Relaxed structures: I4/mcm Mo5Si3(100) on I41/amd Zr9S2(001)

2 cells of Mo5Si3(100) on 1 of Zr9S2(001), with [001] along [100]; the film is strained by +1.6% and +0.0% in the plane and −0.4% along its normal. The learned potential PET-MAD placed the film on the substrate, for up to three pairs of terminations. DFT then relaxed up to 6 Å on each side of the interface, with the rest of the substrate held and the rest of the film rigid, and the same atoms of each slab alone.

The interface (60 Mo, 12 S, 36 Si and 54 Zr atoms), relaxed in r2SCAN+rVV10:
162
Lattice="9.7849 0 0 0 9.7849 0 0 0 40.96" pbc="T T F"
Zr 1.37 4.892 6.713
Zr 8.412 4.894 6.711
S 2.589 2.547 6.901
S 7.192 2.552 6.9
S 2.586 7.24 6.904
S 7.192 7.238 6.905
Zr 0 1.939 6.969
Zr 9.782 7.864 6.973
Zr 2.442 0.005 7.568
Zr 7.339 0.004 7.567
Zr 4.892 1.876 8.179
Zr 4.89 7.911 8.178
Zr 3.485 4.893 8.594
Zr 6.297 4.893 8.597
Zr -0.001 4.891 9.419
Zr 0 0 9.457
Zr 1.841 2.487 9.473
Zr 7.944 2.486 9.47
Zr 1.837 7.299 9.473
Zr 7.945 7.304 9.474
Zr 3.482 0.002 10.457
Zr 6.296 0 10.453
Zr 4.892 3.212 10.847
Zr 4.893 6.575 10.845
Zr 2.151 4.892 11.578
Zr 7.634 4.892 11.578
S 2.662 2.23 11.92
S 7.123 2.23 11.92
S 2.662 7.555 11.92
S 7.123 7.555 11.92
Zr 0 2.742 12.263
Zr 0 7.043 12.263
Zr 1.679 0 12.977
Zr 8.106 0 12.977
Zr 4.892 1.434 13.339
Zr 4.892 8.351 13.339
Zr 4.892 4.892 14.139
Zr 2.446 3.147 14.319
Zr 7.339 3.147 14.319
Zr 2.446 6.638 14.319
Zr 7.339 6.638 14.319
Zr 0 4.892 14.498
Zr 0.017 1.467 15.285
Zr 0.018 8.318 15.285
Zr 3.159 0 15.512
Zr 6.587 0 15.637
Zr 4.884 2.7 16.34
Zr 4.885 7.084 16.34
S 7.517 2.128 16.797
Zr 2.443 4.893 16.818
Zr 7.287 4.892 16.794
S 7.518 7.657 16.797
S 2.332 2.045 16.887
S 2.333 7.742 16.889
Zr 0.015 2.964 17.85
Zr 0.016 6.82 17.85
Zr 4.338 9.783 18.262
Zr 4.928 4.892 18.35
Zr 8.238 -0.001 18.802
Zr 1.288 -0.001 18.974
Zr 6.489 2.466 19.221
Zr 6.489 7.318 19.221
Zr 3.33 2.541 19.349
Zr 3.329 7.242 19.35
Zr 8.294 4.892 19.497
Zr 1.523 4.891 19.681
Mo 0.015 2.431 20.732
Mo 0.017 7.353 20.731
Mo 5.271 -0.001 20.802
Mo 5.123 4.892 20.971
Si 7.513 1.204 21.403
Si 7.514 8.58 21.403
Mo 2.501 1.194 21.611
Si 7.391 3.634 21.574
Si 7.391 6.151 21.574
Mo 2.502 8.591 21.611
Mo 2.575 3.652 21.835
Mo 2.574 6.132 21.836
Mo 9.676 0 22.131
Mo 5.229 2.392 22.241
Mo 5.229 7.392 22.241
Mo 9.615 4.892 22.258
Si 4.213 0 23.147
Si 0.819 2.419 23.174
Si 0.819 7.366 23.174
Si 4.261 4.893 23.285
Mo 6.702 0 23.635
Mo 8.164 2.415 23.674
Mo 6.715 4.893 23.718
Mo 8.164 7.369 23.674
Mo 1.8 0 24.184
Mo 3.266 2.418 24.224
Mo 3.266 7.367 24.224
Mo 1.786 4.893 24.256
Si 9.078 0 24.688
Si 5.791 2.433 24.718
Si 9.072 4.892 24.732
Si 5.791 7.353 24.718
Mo 4.747 0.001 25.593
Mo 0.344 2.438 25.621
Mo 0.344 7.347 25.621
Mo 4.721 4.893 25.665
Si 2.538 1.223 26.344
Mo 7.429 1.223 26.343
Si 2.538 3.669 26.343
Mo 7.429 3.67 26.344
Si 2.538 6.116 26.344
Mo 7.429 6.116 26.343
Si 2.538 8.562 26.343
Mo 7.429 8.562 26.344
Mo 4.73 2.448 27.079
Mo 0.345 4.891 27.077
Mo 4.73 7.34 27.079
Mo 0.345 9.783 27.077
Si 5.767 0.002 27.945
Si 9.092 2.444 27.946
Si 5.767 4.895 27.945
Si 9.092 7.336 27.946
Mo 3.284 0.003 28.504
Mo 1.79 2.444 28.5
Mo 3.284 4.895 28.504
Mo 1.79 7.336 28.5
Mo 6.683 2.449 28.985
Mo 8.177 4.89 28.984
Mo 6.683 7.342 28.985
Mo 8.177 9.782 28.984
Si 4.179 2.448 29.514
Si 0.897 4.891 29.513
Si 4.179 7.341 29.514
Si 0.897 9.783 29.513
Mo 5.205 0.002 30.418
Mo 9.657 2.446 30.418
Mo 5.205 4.894 30.418
Mo 9.657 7.339 30.418
Mo 2.538 1.225 31.147
Si 7.431 1.221 31.104
Mo 2.538 3.67 31.146
Si 7.433 3.668 31.107
Mo 2.538 6.117 31.147
Si 7.431 6.113 31.104
Mo 2.538 8.562 31.146
Si 7.433 8.561 31.107
Mo 9.639 0.001 31.826
Mo 5.225 2.449 31.827
Mo 9.639 4.894 31.826
Mo 5.225 7.341 31.827
Si 4.191 0.005 32.842
Si 0.887 2.451 32.847
Si 4.191 4.897 32.842
Si 0.887 7.343 32.847
Mo 6.717 0 33.203
Mo 8.145 2.441 33.204
Mo 6.717 4.893 33.203
Mo 8.145 7.333 33.204
Mo 1.73 0.002 33.598
Mo 3.35 2.453 33.599
Mo 1.73 4.894 33.598
Mo 3.35 7.345 33.599
Si 5.825 2.442 34.279
Si 9.037 4.886 34.275
Si 5.825 7.334 34.279
Si 9.037 9.778 34.275

The strained slab of I4/mcm Mo5Si3(100) alone (60 Mo and 36 Si atoms), relaxed in r2SCAN+rVV10:
96
Lattice="9.7849 0 0 0 9.7849 0 0 0 26.88" pbc="T T F"
Mo 5.221 0 6.897
Mo 9.658 2.446 6.897
Mo 5.221 4.892 6.897
Mo 9.658 7.338 6.897
Si 7.438 1.225 7.069
Si 7.441 3.671 7.068
Si 7.438 6.117 7.069
Si 7.44 8.563 7.069
Mo 2.547 1.225 7.442
Mo 2.548 3.671 7.443
Mo 2.547 6.118 7.442
Mo 2.548 8.563 7.443
Mo 9.656 0.003 8.025
Mo 5.223 2.449 8.025
Mo 9.656 4.895 8.025
Mo 5.223 7.341 8.025
Si 4.148 0.003 9.036
Si 0.946 2.45 9.036
Si 4.148 4.896 9.036
Si 0.946 7.342 9.036
Mo 6.727 0.002 9.363
Mo 8.152 2.448 9.362
Mo 6.727 4.894 9.363
Mo 8.152 7.34 9.362
Mo 1.733 0.003 9.979
Mo 3.362 2.449 9.979
Mo 1.733 4.895 9.979
Mo 3.362 7.341 9.979
Si 9.057 0.002 10.493
Si 5.822 2.449 10.494
Si 9.057 4.894 10.493
Si 5.822 7.341 10.494
Mo 4.762 0.003 11.395
Mo 0.332 2.448 11.394
Mo 4.762 4.896 11.395
Mo 0.332 7.341 11.394
Si 2.548 1.225 12.098
Mo 7.439 1.226 12.098
Si 2.547 3.671 12.098
Mo 7.439 3.672 12.098
Si 2.548 6.118 12.098
Mo 7.439 6.118 12.098
Si 2.547 8.564 12.098
Mo 7.439 8.564 12.098
Mo 0.355 0.001 12.831
Mo 4.74 2.45 12.834
Mo 0.355 4.893 12.831
Mo 4.74 7.342 12.834
Si 5.777 0.005 13.7
Si 9.102 2.446 13.701
Si 5.777 4.897 13.7
Si 9.102 7.339 13.701
Mo 3.294 0.005 14.259
Mo 1.8 2.446 14.255
Mo 3.294 4.897 14.259
Mo 1.8 7.338 14.255
Mo 8.187 -0.001 14.739
Mo 6.693 2.451 14.74
Mo 8.187 4.892 14.739
Mo 6.693 7.344 14.74
Si 0.907 0 15.268
Si 4.189 2.451 15.269
Si 0.907 4.893 15.268
Si 4.189 7.343 15.269
Mo 5.215 0.004 16.172
Mo 9.667 2.449 16.173
Mo 5.215 4.897 16.172
Mo 9.667 7.341 16.173
Mo 2.548 1.227 16.902
Si 7.441 1.223 16.859
Mo 2.548 3.672 16.901
Si 7.443 3.671 16.862
Mo 2.548 6.119 16.902
Si 7.441 6.116 16.859
Mo 2.548 8.565 16.901
Si 7.443 8.563 16.862
Mo 9.649 0.003 17.58
Mo 5.235 2.451 17.581
Mo 9.649 4.896 17.58
Mo 5.235 7.343 17.581
Si 4.201 0.007 18.597
Si 0.897 2.453 18.601
Si 4.201 4.899 18.597
Si 0.897 7.346 18.601
Mo 6.727 0.002 18.957
Mo 8.155 2.443 18.959
Mo 6.727 4.895 18.957
Mo 8.155 7.335 18.959
Mo 1.74 0.004 19.353
Mo 3.36 2.455 19.354
Mo 1.74 4.897 19.353
Mo 3.36 7.347 19.354
Si 5.835 2.444 20.034
Si 9.047 4.888 20.03
Si 5.835 7.337 20.034
Si 9.047 9.78 20.03

The interface (60 Mo, 12 S, 36 Si and 54 Zr atoms), relaxed in r2SCAN+rVV10:
162
Lattice="9.7849 0 0 0 9.7849 0 0 0 43.2" pbc="T T F"
Zr 1.37 4.892 7.566
Zr 8.412 4.894 7.565
Zr 0 1.939 7.823
S 2.589 2.547 7.754
S 7.192 2.552 7.754
S 2.586 7.24 7.758
S 7.192 7.238 7.758
Zr 9.782 7.864 7.826
Zr 2.442 0.005 8.422
Zr 7.339 0.004 8.421
Zr 4.892 1.876 9.033
Zr 4.89 7.911 9.031
Zr 3.485 4.893 9.448
Zr 6.297 4.893 9.451
Zr 0 0 10.31
Zr 1.841 2.487 10.326
Zr 7.944 2.486 10.324
Zr -0.001 4.891 10.273
Zr 1.837 7.299 10.327
Zr 7.945 7.304 10.328
Zr 3.482 0.002 11.311
Zr 6.296 0 11.306
Zr 4.892 3.212 11.7
Zr 4.893 6.575 11.699
Zr 2.151 4.892 12.432
Zr 7.634 4.892 12.432
S 2.662 2.23 12.774
S 7.123 2.23 12.774
S 2.662 7.555 12.774
S 7.123 7.555 12.774
Zr 0 2.742 13.117
Zr 0 7.043 13.117
Zr 1.679 0 13.831
Zr 8.106 0 13.831
Zr 4.892 1.434 14.193
Zr 4.892 8.351 14.193
Zr 4.892 4.892 14.993
Zr 2.446 3.147 15.173
Zr 7.339 3.147 15.173
Zr 2.446 6.638 15.173
Zr 7.339 6.638 15.173
Zr 0 4.892 15.352
Zr 0.001 1.413 16.13
Zr 0.001 8.291 16.233
Zr 3.218 9.777 16.486
Zr 6.57 9.777 16.485
Zr 4.894 2.757 17.186
Zr 4.894 7.045 17.286
S 2.151 2.22 17.494
S 7.638 2.221 17.494
S 2.232 7.544 17.631
S 7.555 7.544 17.63
Zr 2.75 4.913 17.958
Zr 7.038 4.913 17.957
Zr 0.003 3.253 18.753
Zr 0.002 6.484 18.814
Zr 1.367 0.016 18.93
Zr 8.423 0.017 18.928
Zr 4.898 9.652 19.41
Zr 3.109 2.428 19.809
Zr 6.685 2.43 19.811
Zr 3.079 7.343 20.087
Zr 6.716 7.342 20.087
Zr 4.895 4.883 20.393
Mo 0.007 1.655 21.22
Zr 1.715 4.808 21.255
Zr 8.076 4.807 21.257
Mo 2.51 9.755 21.394
Mo 7.289 9.755 21.393
Mo 4.899 1.42 21.611
Si 0.007 8.825 21.822
Si 4.9 8.556 22.066
Si 2.374 2.355 22.32
Si 7.425 2.353 22.32
Mo 4.901 3.412 23.095
Mo 2.428 7.733 23.084
Mo 7.373 7.733 23.084
Mo 0.007 3.379 23.215
Si 3.662 5.573 23.545
Si 6.139 5.573 23.545
Mo 1.21 0.619 23.831
Mo 8.591 0.619 23.831
Si 1.21 5.605 23.794
Si 8.592 5.605 23.793
Mo 3.677 0.59 23.859
Mo 6.124 0.589 23.859
Mo 4.901 7.715 24.513
Mo 0.009 7.791 24.477
Mo 2.463 3.388 24.591
Mo 7.338 3.388 24.591
Si 4.901 2.299 25.407
Si 2.45 8.761 25.415
Si 7.353 8.761 25.416
Si 0.008 2.254 25.455
Mo 4.901 4.837 25.885
Mo 2.478 6.261 25.936
Mo 7.324 6.261 25.936
Mo 0.009 4.782 25.968
Mo 2.457 1.416 26.451
Mo 7.345 1.417 26.451
Mo 0.009 9.651 26.46
Mo 4.901 9.66 26.463
Si 2.478 3.914 27.017
Si 7.325 3.914 27.017
Si 0.009 7.178 26.966
Si 4.901 7.181 26.982
Mo 0.008 2.849 27.856
Mo 4.9 2.849 27.856
Mo 2.455 8.253 27.855
Mo 7.348 8.253 27.855
Si 1.232 0.659 28.59
Si 3.678 0.659 28.59
Si 6.124 0.659 28.59
Si 8.57 0.659 28.59
Mo 1.232 5.551 28.59
Mo 3.678 5.551 28.59
Mo 6.124 5.551 28.59
Mo 8.57 5.551 28.59
Mo 2.456 2.851 29.326
Mo 7.348 2.851 29.326
Mo 0.007 8.251 29.323
Mo 4.899 8.251 29.323
Si 0.011 3.889 30.192
Si 4.903 3.889 30.192
Si 2.452 7.214 30.193
Si 7.345 7.214 30.193
Mo 0.011 1.427 30.724
Mo 4.903 1.427 30.724
Mo 2.455 9.677 30.724
Mo 7.347 9.677 30.724
Mo 2.457 4.861 31.273
Mo 7.35 4.861 31.273
Mo 0.006 6.242 31.271
Mo 4.899 6.242 31.271
Si 2.458 2.321 31.721
Si 7.35 2.321 31.721
Si 0.009 8.786 31.72
Si 4.901 8.786 31.72
Mo 0.009 3.381 32.68
Mo 4.902 3.381 32.68
Mo 2.453 7.729 32.679
Mo 7.345 7.729 32.679
Mo 1.232 0.662 33.327
Mo 3.679 0.662 33.327
Mo 6.125 0.662 33.327
Mo 8.572 0.662 33.327
Si 1.229 5.553 33.572
Si 3.676 5.554 33.575
Si 6.122 5.553 33.572
Si 8.569 5.554 33.575
Mo 2.458 3.289 34.03
Mo 7.351 3.289 34.03
Mo 0.011 7.821 34.028
Mo 4.904 7.821 34.028
Si 0.013 2.394 35.045
Si 4.906 2.394 35.045
Si 2.459 8.718 35.042
Si 7.352 8.718 35.042
Mo 2.454 1.352 35.669
Mo 7.347 1.352 35.669
Mo 0.008 9.759 35.669
Mo 4.901 9.759 35.669

The strained slab of I4/mcm Mo5Si3(100) alone (60 Mo and 36 Si atoms), relaxed in r2SCAN+rVV10:
96
Lattice="9.7849 0 0 0 9.7849 0 0 0 28" pbc="T T F"
Mo 0.01 1.452 6.954
Mo 4.902 1.451 6.955
Mo 2.456 9.719 6.954
Mo 7.348 9.719 6.954
Si 2.457 2.448 7.494
Si 7.349 2.448 7.494
Si 0.011 8.723 7.493
Si 4.903 8.723 7.493
Mo 0.011 3.324 8.584
Mo 4.903 3.324 8.584
Mo 2.457 7.847 8.584
Mo 7.349 7.847 8.584
Si 1.234 5.585 9.008
Si 3.68 5.585 9.009
Si 6.126 5.585 9.008
Si 8.572 5.585 9.009
Mo 1.234 0.693 9.242
Mo 3.68 0.693 9.242
Mo 6.126 0.693 9.242
Mo 8.573 0.693 9.242
Mo 2.457 3.404 9.918
Mo 7.349 3.404 9.918
Mo 0.011 7.767 9.918
Mo 4.903 7.767 9.918
Si 0.011 2.324 10.861
Si 4.903 2.324 10.861
Si 2.457 8.847 10.861
Si 7.349 8.847 10.861
Mo 0.011 4.863 11.324
Mo 4.903 4.863 11.324
Mo 2.457 6.307 11.324
Mo 7.349 6.307 11.324
Mo 2.457 1.479 11.862
Mo 7.349 1.479 11.862
Mo 0.011 9.691 11.862
Mo 4.903 9.691 11.862
Si 2.457 3.958 12.396
Si 7.349 3.958 12.396
Si 0.011 7.212 12.395
Si 4.903 7.212 12.395
Mo 0.01 2.883 13.267
Mo 4.902 2.883 13.267
Mo 2.457 8.287 13.266
Mo 7.35 8.287 13.266
Si 1.234 0.693 14.001
Si 3.68 0.693 14.001
Si 6.126 0.693 14.001
Si 8.572 0.693 14.001
Mo 1.234 5.585 14.001
Mo 3.68 5.585 14.001
Mo 6.127 5.585 14.001
Mo 8.573 5.585 14.001
Mo 2.458 2.885 14.737
Mo 7.351 2.885 14.737
Mo 0.009 8.285 14.734
Mo 4.902 8.285 14.734
Si 0.013 3.922 15.603
Si 4.906 3.922 15.603
Si 2.455 7.247 15.604
Si 7.347 7.247 15.604
Mo 0.013 1.46 16.135
Mo 4.905 1.46 16.135
Mo 2.457 9.711 16.135
Mo 7.35 9.711 16.135
Mo 2.46 4.894 16.684
Mo 7.352 4.894 16.684
Mo 0.009 6.276 16.682
Mo 4.901 6.276 16.682
Si 2.46 2.354 17.132
Si 7.353 2.354 17.132
Si 0.011 8.819 17.131
Si 4.904 8.819 17.131
Mo 0.011 3.415 18.091
Mo 4.904 3.415 18.091
Mo 2.455 7.763 18.09
Mo 7.348 7.763 18.09
Mo 1.235 0.696 18.738
Mo 3.682 0.696 18.738
Mo 6.127 0.696 18.738
Mo 8.574 0.696 18.738
Si 1.232 5.587 18.983
Si 3.679 5.588 18.986
Si 6.124 5.587 18.983
Si 8.571 5.588 18.986
Mo 2.461 3.323 19.441
Mo 7.353 3.323 19.441
Mo 0.014 7.854 19.439
Mo 4.906 7.854 19.439
Si 0.016 2.428 20.456
Si 4.908 2.428 20.456
Si 2.462 8.751 20.453
Si 7.354 8.751 20.453
Mo 0.01 0.008 21.08
Mo 4.903 0.008 21.08
Mo 2.457 1.386 21.08
Mo 7.349 1.386 21.08

The interface (60 Mo, 12 S, 36 Si and 54 Zr atoms), relaxed in r2SCAN+rVV10:
162
Lattice="9.7849 0 0 0 9.7849 0 0 0 40.32" pbc="T T F"
Zr 1.37 4.892 6.517
Zr 8.412 4.894 6.515
S 2.589 2.547 6.705
S 7.192 2.552 6.704
S 2.586 7.24 6.708
S 7.192 7.238 6.709
Zr 0 1.939 6.773
Zr 9.782 7.864 6.777
Zr 2.442 0.005 7.372
Zr 7.339 0.004 7.371
Zr 4.892 1.876 7.983
Zr 4.89 7.911 7.982
Zr 3.485 4.893 8.398
Zr 6.297 4.893 8.401
Zr -0.001 4.891 9.223
Zr 0 0 9.261
Zr 1.841 2.487 9.277
Zr 7.944 2.486 9.274
Zr 1.837 7.299 9.277
Zr 7.945 7.304 9.278
Zr 3.482 0.002 10.261
Zr 6.296 0 10.257
Zr 4.893 6.575 10.649
Zr 4.892 3.212 10.651
Zr 2.151 4.892 11.382
Zr 7.634 4.892 11.382
S 2.662 2.23 11.724
S 7.123 2.23 11.724
S 2.662 7.555 11.724
S 7.123 7.555 11.724
Zr 0 2.742 12.067
Zr 0 7.043 12.067
Zr 1.679 0 12.781
Zr 8.106 0 12.781
Zr 4.892 1.434 13.143
Zr 4.892 8.351 13.143
Zr 4.892 4.892 13.943
Zr 2.446 3.147 14.123
Zr 7.339 3.147 14.123
Zr 2.446 6.638 14.123
Zr 7.339 6.638 14.123
Zr 0 4.892 14.302
Zr 0.026 1.486 15.1
Zr 0.015 8.272 15.096
Zr 3.125 0.001 15.257
Zr 6.503 9.774 15.544
Zr 4.883 2.735 16.143
Zr 4.894 6.993 16.208
S 7.635 2.185 16.502
S 7.622 7.604 16.546
S 2.398 2.114 16.701
Zr 7.66 4.907 16.684
S 2.405 7.679 16.685
Zr 2.299 4.911 16.756
Zr 0.093 2.787 17.893
Zr 4.106 0.015 18.022
Zr 8.398 0.018 18.041
Zr 0.118 7.143 17.951
Zr 4.902 4.81 18.286
Zr 6.435 2.048 18.791
Zr 6.372 7.723 18.862
Zr 3.314 2.608 19.345
Zr 7.716 4.866 19.409
Zr 3.34 7.246 19.365
Zr 0.907 0.115 19.541
Zr 0.857 4.986 19.654
Si 8.713 2.387 20.348
Si 5.367 0.1 20.427
Si 8.695 7.718 20.386
Si 5.437 5.575 20.705
Mo 2.922 0.152 21.251
Mo 1.343 2.594 21.287
Mo 2.989 5.017 21.307
Mo 1.337 7.493 21.292
Mo 7.724 0.26 21.499
Mo 6.348 2.804 21.587
Mo 6.378 7.633 21.75
Mo 7.848 5.163 21.877
Si 0.474 0.181 22.217
Si 3.841 2.597 22.151
Si 3.822 7.525 22.163
Si 0.548 5.075 22.297
Mo 4.878 0.216 22.986
Mo 9.232 2.652 23
Mo 9.224 7.574 23.034
Mo 4.878 5.13 23.125
Si 7.044 1.452 23.737
Mo 2.168 1.426 23.815
Mo 2.207 3.85 23.837
Si 7.047 3.87 23.833
Mo 2.191 6.326 23.832
Mo 2.173 8.759 23.817
Si 7.075 8.824 23.817
Si 7.056 6.37 23.88
Mo 9.231 0.234 24.528
Mo 4.875 2.645 24.543
Mo 9.264 5.107 24.586
Mo 4.871 7.587 24.552
Si 3.824 0.216 25.398
Si 0.515 2.66 25.398
Si 3.822 5.105 25.434
Si 0.521 7.568 25.405
Mo 6.319 0.218 25.962
Mo 7.812 2.669 25.966
Mo 6.319 5.11 25.962
Mo 7.812 7.561 25.966
Mo 1.426 0.223 26.447
Mo 2.92 2.664 26.445
Mo 1.426 5.116 26.447
Mo 2.92 7.556 26.445
Si 8.726 0.222 27.001
Si 5.404 2.665 27.002
Si 8.726 5.114 27.001
Si 5.404 7.557 27.002
Mo 4.363 0.22 27.871
Mo 9.768 2.667 27.869
Mo 4.363 5.112 27.871
Mo 9.768 7.559 27.869
Si 2.173 1.443 28.605
Mo 7.065 1.444 28.605
Si 2.173 3.889 28.605
Mo 7.065 3.89 28.605
Si 2.173 6.336 28.605
Mo 7.065 6.336 28.605
Si 2.173 8.782 28.605
Mo 7.065 8.782 28.605
Mo 9.759 0.22 29.306
Mo 4.372 2.668 29.307
Mo 9.759 5.113 29.306
Mo 4.372 7.56 29.307
Si 5.425 0.223 30.233
Si 8.708 2.667 30.234
Si 5.425 5.116 30.233
Si 8.708 7.559 30.234
Mo 2.945 0.222 30.727
Mo 1.406 2.666 30.726
Mo 2.945 5.115 30.727
Mo 1.406 7.558 30.726
Mo 7.756 0.224 31.311
Mo 6.376 2.673 31.31
Mo 7.756 5.116 31.311
Mo 6.376 7.565 31.31
Si 0.541 0.22 31.687
Si 3.809 2.667 31.687
Si 0.541 5.112 31.687
Si 3.809 7.56 31.687
Mo 4.878 0.225 32.71
Mo 9.252 2.666 32.71
Mo 4.878 5.118 32.71
Mo 9.252 7.558 32.71
Mo 2.177 1.446 33.239
Mo 2.169 3.889 33.24
Mo 2.177 6.339 33.239
Mo 2.169 8.781 33.24
Si 7.058 1.447 33.58
Si 7.07 3.894 33.582
Si 7.058 6.34 33.58
Si 7.07 8.787 33.582
Mo 9.332 0.239 33.854
Mo 4.799 2.685 33.856
Mo 9.332 5.131 33.854
Mo 4.799 7.577 33.856

The strained slab of I4/mcm Mo5Si3(100) alone (60 Mo and 36 Si atoms), relaxed in r2SCAN+rVV10:
96
Lattice="9.7849 0 0 0 9.7849 0 0 0 26.88" pbc="T T F"
Si 5.563 0.218 6.822
Si 8.592 2.667 6.822
Si 5.563 5.109 6.822
Si 8.59 7.555 6.822
Mo 3.11 0.222 7.507
Mo 1.261 2.67 7.507
Mo 3.109 5.115 7.507
Mo 1.259 7.562 7.507
Mo 7.859 0.218 7.915
Mo 6.297 2.663 7.915
Mo 7.858 5.113 7.915
Mo 6.295 7.56 7.916
Si 0.599 0.223 8.317
Si 3.771 2.668 8.318
Si 0.599 5.115 8.318
Si 3.77 7.561 8.318
Mo 4.873 0.221 9.277
Mo 9.282 2.668 9.277
Mo 4.873 5.113 9.277
Mo 9.282 7.56 9.277
Mo 2.185 1.445 10.011
Si 7.078 1.444 10.002
Mo 2.185 3.892 10.011
Si 7.078 3.89 10
Mo 2.185 6.338 10.011
Si 7.077 6.336 10.002
Mo 2.185 8.784 10.011
Si 7.078 8.782 10.001
Mo 9.271 0.222 10.719
Mo 4.884 2.667 10.72
Mo 9.271 5.115 10.719
Mo 4.884 7.559 10.72
Si 3.83 0.22 11.608
Si 0.538 2.67 11.607
Si 3.831 5.113 11.608
Si 0.538 7.562 11.607
Mo 6.33 0.219 12.141
Mo 7.824 2.67 12.145
Mo 6.33 5.111 12.141
Mo 7.824 7.563 12.145
Mo 1.437 0.225 12.626
Mo 2.932 2.665 12.624
Mo 1.437 5.117 12.626
Mo 2.932 7.557 12.624
Si 8.737 0.223 13.18
Si 5.415 2.666 13.181
Si 8.737 5.116 13.18
Si 5.415 7.558 13.181
Mo 9.779 2.668 14.048
Mo 9.779 7.561 14.048
Mo 4.375 0.221 14.05
Mo 4.375 5.113 14.05
Si 2.185 1.444 14.784
Mo 7.076 1.445 14.784
Si 2.184 3.891 14.784
Mo 7.077 3.891 14.784
Si 2.185 6.337 14.784
Mo 7.076 6.337 14.784
Si 2.184 8.783 14.784
Mo 7.077 8.783 14.784
Mo 9.771 0.221 15.485
Mo 4.383 2.669 15.486
Mo 9.771 5.114 15.485
Mo 4.383 7.561 15.486
Si 5.437 0.224 16.413
Si 8.719 2.668 16.413
Si 5.437 5.117 16.413
Si 8.719 7.56 16.413
Mo 2.956 0.223 16.906
Mo 1.417 2.667 16.905
Mo 2.956 5.116 16.906
Mo 1.417 7.559 16.905
Mo 7.768 0.225 17.49
Mo 6.387 2.674 17.489
Mo 7.768 5.117 17.49
Mo 6.387 7.566 17.489
Si 0.552 0.221 17.866
Si 3.821 2.669 17.866
Si 0.552 5.114 17.866
Si 3.821 7.561 17.866
Mo 4.889 0.227 18.889
Mo 9.263 2.667 18.889
Mo 4.889 5.119 18.889
Mo 9.263 7.559 18.889
Mo 2.188 1.448 19.418
Mo 2.18 3.89 19.419
Mo 2.188 6.34 19.418
Mo 2.18 8.783 19.419
Si 7.069 1.449 19.759
Si 7.081 3.895 19.761
Si 7.069 6.341 19.759
Si 7.081 8.788 19.761
Mo 9.343 0.24 20.034
Mo 4.81 2.686 20.035
Mo 9.343 5.132 20.034
Mo 4.81 7.578 20.035
